Relaxed structures from a DFT study of SiMe3(NH2) adsorbed on bare Cu(111)

They can include metastable forms and reference structures, such as a clean host or a free molecule. Learned potentials proposed many of the starting structures, and made any amorphous part.

A slab (C3Cu64H11NSi), relaxed in r2SCAN+rVV10 with the first 32 atoms held:
80
Lattice="10.07 0 0 -5.035 8.7209 0 0 0 27" pbc="T T F"
Cu 0 1.454 5
Cu 2.518 1.454 5
Cu 5.035 1.454 5
Cu 7.553 1.454 5
Cu -1.259 3.634 5
Cu 1.259 3.634 5
Cu 3.776 3.634 5
Cu 6.294 3.634 5
Cu -2.518 5.814 5
Cu 0 5.814 5
Cu 2.518 5.814 5
Cu 5.035 5.814 5
Cu -3.776 7.994 5
Cu -1.259 7.994 5
Cu 1.259 7.994 5
Cu 3.776 7.994 5
Cu 1.259 0.727 7.056
Cu 3.776 0.727 7.056
Cu 6.294 0.727 7.056
Cu 8.811 0.727 7.056
Cu 0 2.907 7.056
Cu 2.518 2.907 7.056
Cu 5.035 2.907 7.056
Cu 7.553 2.907 7.056
Cu -1.259 5.087 7.056
Cu 1.259 5.087 7.056
Cu 3.776 5.087 7.056
Cu 6.294 5.087 7.056
Cu -2.518 7.267 7.056
Cu 0 7.267 7.056
Cu 2.518 7.267 7.056
Cu 5.035 7.267 7.056
Cu 2.478 0.02 9.085
Cu 5 0.022 9.089
Cu 7.518 0.021 9.092
Cu 10.034 0.021 9.093
Cu 1.221 2.201 9.092
Cu 3.74 2.2 9.095
Cu 6.257 2.201 9.1
Cu 8.776 2.199 9.091
Cu -0.038 4.404 9.132
Cu 2.482 4.381 9.092
Cu 5.001 4.382 9.095
Cu 7.516 4.38 9.089
Cu -1.278 6.552 9.124
Cu 1.202 6.553 9.133
Cu 3.74 6.563 9.091
Cu 6.257 6.565 9.085
Cu -0.046 1.476 11.125
Cu 2.473 1.476 11.129
Cu 4.989 1.483 11.136
Cu 7.508 1.48 11.138
Cu -1.321 3.641 11.106
Cu 1.228 3.643 11.111
Cu 3.739 3.656 11.123
Cu 6.246 3.659 11.136
Cu -2.591 5.834 11.095
Cu 2.495 5.837 11.109
Cu 4.993 5.841 11.129
Cu -3.821 8.021 11.124
Cu -1.313 8.048 11.095
Cu 1.22 8.045 11.107
Cu 3.735 8.024 11.123
Cu -0.034 5.835 11.314
N -0.313 5.971 13.409
H -1.217 5.508 13.504
H -0.51 6.967 13.505
H 1.616 3.338 13.56
H 2.963 6.055 13.564
H 0.091 3.06 14.404
H 2.237 7.442 14.376
C 1.05 3.582 14.467
C 2.414 6.366 14.461
Si 0.833 5.415 14.669
H 1.602 3.167 15.315
H 3.072 6.202 15.319
C 0.065 5.797 16.331
H -0.892 5.285 16.456
H -0.111 6.869 16.451
H 0.72 5.477 17.145

A slab (C3Cu64H11NSi), relaxed in r2SCAN+rVV10 with the first 32 atoms held:
80
Lattice="10.07 0 0 -5.035 8.7209 0 0 0 27" pbc="T T F"
Cu 0 1.454 5
Cu 2.518 1.454 5
Cu 5.035 1.454 5
Cu 7.553 1.454 5
Cu -1.259 3.634 5
Cu 1.259 3.634 5
Cu 3.776 3.634 5
Cu 6.294 3.634 5
Cu -2.518 5.814 5
Cu 0 5.814 5
Cu 2.518 5.814 5
Cu 5.035 5.814 5
Cu -3.776 7.994 5
Cu -1.259 7.994 5
Cu 1.259 7.994 5
Cu 3.776 7.994 5
Cu 1.259 0.727 7.056
Cu 3.776 0.727 7.056
Cu 6.294 0.727 7.056
Cu 8.811 0.727 7.056
Cu 0 2.907 7.056
Cu 2.518 2.907 7.056
Cu 5.035 2.907 7.056
Cu 7.553 2.907 7.056
Cu -1.259 5.087 7.056
Cu 1.259 5.087 7.056
Cu 3.776 5.087 7.056
Cu 6.294 5.087 7.056
Cu -2.518 7.267 7.056
Cu 0 7.267 7.056
Cu 2.518 7.267 7.056
Cu 5.035 7.267 7.056
Cu 2.478 0.02 9.085
Cu 5 0.022 9.089
Cu 7.518 0.021 9.092
Cu 10.034 0.021 9.093
Cu 1.221 2.201 9.092
Cu 3.74 2.2 9.095
Cu 6.257 2.201 9.1
Cu 8.776 2.199 9.091
Cu -0.038 4.404 9.132
Cu 2.482 4.381 9.092
Cu 5.001 4.382 9.095
Cu 7.516 4.38 9.089
Cu -1.278 6.552 9.124
Cu 1.202 6.552 9.133
Cu 3.74 6.563 9.092
Cu 6.256 6.565 9.085
Cu -0.047 1.476 11.124
Cu 2.473 1.476 11.128
Cu 4.989 1.483 11.136
Cu 7.507 1.48 11.138
Cu -1.322 3.641 11.105
Cu 1.228 3.643 11.111
Cu 3.739 3.656 11.124
Cu 6.245 3.659 11.136
Cu -2.591 5.834 11.094
Cu 2.494 5.837 11.109
Cu 4.992 5.841 11.129
Cu -3.821 8.02 11.124
Cu -1.313 8.048 11.095
Cu 1.22 8.045 11.107
Cu 3.734 8.024 11.124
Cu -0.035 5.835 11.314
N -0.316 5.972 13.409
H -1.23 5.529 13.501
H -0.491 6.972 13.506
H 1.567 3.301 13.558
H 2.955 5.996 13.567
H 0.032 3.049 14.39
H 2.258 7.39 14.392
C 1 3.553 14.462
C 2.414 6.31 14.468
Si 0.815 5.389 14.67
H 1.538 3.126 15.313
H 3.071 6.126 15.322
C 0.05 5.777 16.33
H -0.915 5.279 16.451
H -0.11 6.851 16.456
H 0.697 5.443 17.145

A slab (C3Cu64H11NSi), relaxed in r2SCAN+rVV10 with the first 32 atoms held:
80
Lattice="10.07 0 0 -5.035 8.7209 0 0 0 27" pbc="T T F"
Cu 0 1.454 5
Cu 2.518 1.454 5
Cu 5.035 1.454 5
Cu 7.553 1.454 5
Cu -1.259 3.634 5
Cu 1.259 3.634 5
Cu 3.776 3.634 5
Cu 6.294 3.634 5
Cu -2.518 5.814 5
Cu 0 5.814 5
Cu 2.518 5.814 5
Cu 5.035 5.814 5
Cu -3.776 7.994 5
Cu -1.259 7.994 5
Cu 1.259 7.994 5
Cu 3.776 7.994 5
Cu 1.259 0.727 7.056
Cu 3.776 0.727 7.056
Cu 6.294 0.727 7.056
Cu 8.811 0.727 7.056
Cu 0 2.907 7.056
Cu 2.518 2.907 7.056
Cu 5.035 2.907 7.056
Cu 7.553 2.907 7.056
Cu -1.259 5.087 7.056
Cu 1.259 5.087 7.056
Cu 3.776 5.087 7.056
Cu 6.294 5.087 7.056
Cu -2.518 7.267 7.056
Cu 0 7.267 7.056
Cu 2.518 7.267 7.056
Cu 5.035 7.267 7.056
Cu 2.476 0.019 9.085
Cu 4.998 0.021 9.088
Cu 7.521 0.019 9.087
Cu 10.034 0.019 9.095
Cu 1.221 2.2 9.09
Cu 3.739 2.2 9.096
Cu 6.258 2.201 9.099
Cu 8.776 2.2 9.092
Cu -0.039 4.404 9.134
Cu 2.482 4.38 9.091
Cu 4.999 4.383 9.094
Cu 7.516 4.381 9.093
Cu -1.278 6.55 9.127
Cu 1.204 6.551 9.127
Cu 3.741 6.563 9.091
Cu 6.257 6.564 9.089
Cu -0.044 1.473 11.123
Cu 2.471 1.475 11.128
Cu 4.989 1.482 11.134
Cu 7.507 1.476 11.13
Cu -1.319 3.642 11.11
Cu 1.228 3.641 11.108
Cu 3.738 3.656 11.125
Cu 6.241 3.658 11.129
Cu -2.588 5.836 11.107
Cu 2.496 5.837 11.107
Cu 4.99 5.841 11.134
Cu -3.822 8.019 11.129
Cu -1.315 8.046 11.095
Cu 1.224 8.044 11.094
Cu 3.732 8.019 11.131
Cu -0.044 5.826 11.314
N -0.066 6.13 13.412
H -0.911 6.694 13.509
H 0.707 6.787 13.51
H -1.421 3.156 13.563
H 1.605 3.311 13.565
H -2.411 4.35 14.403
H 2.461 4.62 14.378
C -1.486 3.77 14.469
C 1.608 3.941 14.462
Si 0.006 4.856 14.671
H -1.578 3.088 15.319
H 1.786 3.285 15.32
C -0.037 5.711 16.332
H -0.952 6.294 16.458
H 0.811 6.389 16.455
H 0.004 4.982 17.146

A slab (C3Cu64H11NSi), relaxed in rev-vdW-DF2 with the first 32 atoms held:
80
Lattice="10.204 0 0 -5.102 8.8369 0 0 0 27.3591" pbc="T T F"
Cu 0 1.473 5.066
Cu 2.551 1.473 5.066
Cu 5.102 1.473 5.066
Cu 7.653 1.473 5.066
Cu -1.276 3.682 5.066
Cu 1.276 3.682 5.066
Cu 3.826 3.682 5.066
Cu 6.378 3.682 5.066
Cu -2.551 5.891 5.066
Cu 0 5.891 5.066
Cu 2.551 5.891 5.066
Cu 5.102 5.891 5.066
Cu -3.826 8.1 5.066
Cu -1.276 8.1 5.066
Cu 1.276 8.1 5.066
Cu 3.826 8.1 5.066
Cu 1.276 0.737 7.15
Cu 3.826 0.737 7.15
Cu 6.378 0.737 7.15
Cu 8.928 0.737 7.15
Cu 0 2.946 7.15
Cu 2.551 2.946 7.15
Cu 5.102 2.946 7.15
Cu 7.653 2.946 7.15
Cu -1.276 5.155 7.15
Cu 1.276 5.155 7.15
Cu 3.826 5.155 7.15
Cu 6.378 5.155 7.15
Cu -2.551 7.364 7.15
Cu 0 7.364 7.15
Cu 2.552 7.364 7.15
Cu 5.102 7.364 7.15
Cu 2.514 0.018 9.203
Cu 5.07 0.02 9.207
Cu 7.622 0.019 9.209
Cu 10.171 0.019 9.212
Cu 1.241 2.227 9.208
Cu 3.794 2.227 9.214
Cu 6.344 2.229 9.219
Cu 8.897 2.226 9.209
Cu 2.519 4.437 9.208
Cu 5.071 4.438 9.214
Cu 7.62 4.436 9.208
Cu -1.291 6.637 9.244
Cu 3.794 6.649 9.208
Cu 6.344 6.651 9.204
Cu -0.035 4.462 9.252
Cu 1.221 6.637 9.252
Cu -2.618 5.908 11.241
Cu -1.323 8.151 11.241
Cu -0.04 1.492 11.273
Cu 2.512 1.493 11.277
Cu 5.062 1.499 11.285
Cu 7.614 1.496 11.286
Cu -1.331 3.686 11.254
Cu 1.252 3.687 11.252
Cu 3.794 3.701 11.274
Cu 6.335 3.704 11.285
Cu 2.535 5.91 11.252
Cu 5.065 5.915 11.278
Cu -3.865 8.123 11.274
Cu 1.243 8.147 11.254
Cu 3.79 8.126 11.272
Cu -0.024 5.906 11.473
N -0.312 6.058 13.593
H -1.241 5.624 13.675
H -0.478 7.07 13.676
H 1.499 3.354 13.775
H 2.946 6.083 13.78
H -0.015 3.12 14.678
C 0.965 3.623 14.703
C 2.418 6.377 14.704
H 2.278 7.469 14.671
Si 0.797 5.472 14.89
H 1.538 3.205 15.546
H 3.083 6.147 15.552
C 0.005 5.889 16.542
H -0.975 5.401 16.652
H -0.144 6.974 16.654
H 0.64 5.553 17.377

A slab (C3Cu64H11NSi), relaxed in vdW-DF2 with the first 32 atoms held:
80
Lattice="10.6168 0 0 -5.3084 9.1944 0 0 0 28.4661" pbc="T T F"
Cu 0 1.533 5.271
Cu 2.655 1.533 5.271
Cu 5.308 1.533 5.271
Cu 7.963 1.533 5.271
Cu -1.327 3.831 5.271
Cu 1.327 3.831 5.271
Cu 3.981 3.831 5.271
Cu 6.636 3.831 5.271
Cu -2.655 6.13 5.271
Cu 0 6.13 5.271
Cu 2.655 6.13 5.271
Cu 5.308 6.13 5.271
Cu -3.981 8.428 5.271
Cu -1.327 8.428 5.271
Cu 1.327 8.428 5.271
Cu 3.981 8.428 5.271
Cu 1.327 0.766 7.439
Cu 3.981 0.766 7.439
Cu 6.636 0.766 7.439
Cu 9.289 0.766 7.439
Cu 0 3.065 7.439
Cu 2.655 3.065 7.439
Cu 5.308 3.065 7.439
Cu 7.963 3.065 7.439
Cu -1.327 5.363 7.439
Cu 1.327 5.363 7.439
Cu 3.981 5.363 7.439
Cu 6.636 5.363 7.439
Cu -2.655 7.662 7.439
Cu 0 7.662 7.439
Cu 2.655 7.662 7.439
Cu 5.308 7.662 7.439
Cu 2.626 0.012 9.572
Cu 5.287 0.013 9.577
Cu 7.942 0.012 9.578
Cu 10.594 0.013 9.584
Cu 1.302 2.31 9.576
Cu 3.959 2.311 9.585
Cu 6.612 2.312 9.589
Cu 9.269 2.31 9.578
Cu -0.026 4.639 9.632
Cu 2.633 4.609 9.576
Cu 5.287 4.611 9.585
Cu 7.94 4.609 9.577
Cu -1.331 6.898 9.622
Cu 1.277 6.897 9.632
Cu 3.959 6.912 9.576
Cu 6.611 6.914 9.573
Cu -0.022 1.541 11.737
Cu 2.63 1.544 11.742
Cu 7.941 1.544 11.747
Cu 5.285 1.55 11.749
Cu -1.369 3.822 11.714
Cu 1.324 3.822 11.708
Cu 3.966 3.84 11.739
Cu 6.608 3.842 11.749
Cu -2.712 6.136 11.699
Cu 2.66 6.138 11.708
Cu 5.286 6.145 11.743
Cu -4.004 8.441 11.74
Cu 3.963 8.444 11.736
Cu -1.361 8.475 11.7
Cu 1.313 8.468 11.715
Cu 0 6.13 11.961
N -0.321 6.295 14.237
H -1.247 5.864 14.282
H -0.485 7.302 14.284
H 1.468 3.582 14.46
H 2.929 6.334 14.465
H -0.035 3.354 15.357
C 0.94 3.851 15.379
C 2.407 6.621 15.382
H 2.269 7.706 15.357
Si 0.767 5.716 15.563
H 1.504 3.437 16.221
H 3.064 6.389 16.226
C -0.024 6.133 17.232
H -0.998 5.648 17.344
H -0.172 7.21 17.345
H 0.61 5.797 18.058

The free adsorbate (C3H11NSi), relaxed in rev-vdW-DF2:
16
C3H11NSi
Si -0.041 -0.137 -0.047
C 0.335 0.163 1.776
H -0.541 -0.06 2.405
H 1.163 -0.474 2.122
H 0.62 1.21 1.961
C 1.501 0.238 -1.046
H 1.857 1.261 -0.855
H 1.31 0.137 -2.125
H 2.322 -0.448 -0.784
C -1.479 0.957 -0.55
H -2.396 0.687 -0.003
H -1.267 2.014 -0.33
H -1.691 0.867 -1.625
N -0.498 -1.774 -0.421
H 0.2 -2.513 -0.374
H -1.396 -2.13 -0.105

The free adsorbate (C3H11NSi), relaxed in vdW-DF2:
16
C3H11NSi
Si -0.04 -0.136 -0.046
C 0.338 0.166 1.79
H -0.531 -0.058 2.415
H 1.162 -0.466 2.133
H 0.619 1.207 1.974
C 1.512 0.239 -1.055
H 1.873 1.253 -0.858
H 1.32 0.15 -2.126
H 2.324 -0.449 -0.803
C -1.49 0.963 -0.555
H -2.402 0.691 -0.016
H -1.283 2.014 -0.333
H -1.697 0.878 -1.624
N -0.5 -1.786 -0.415
H 0.191 -2.525 -0.374
H -1.396 -2.143 -0.108
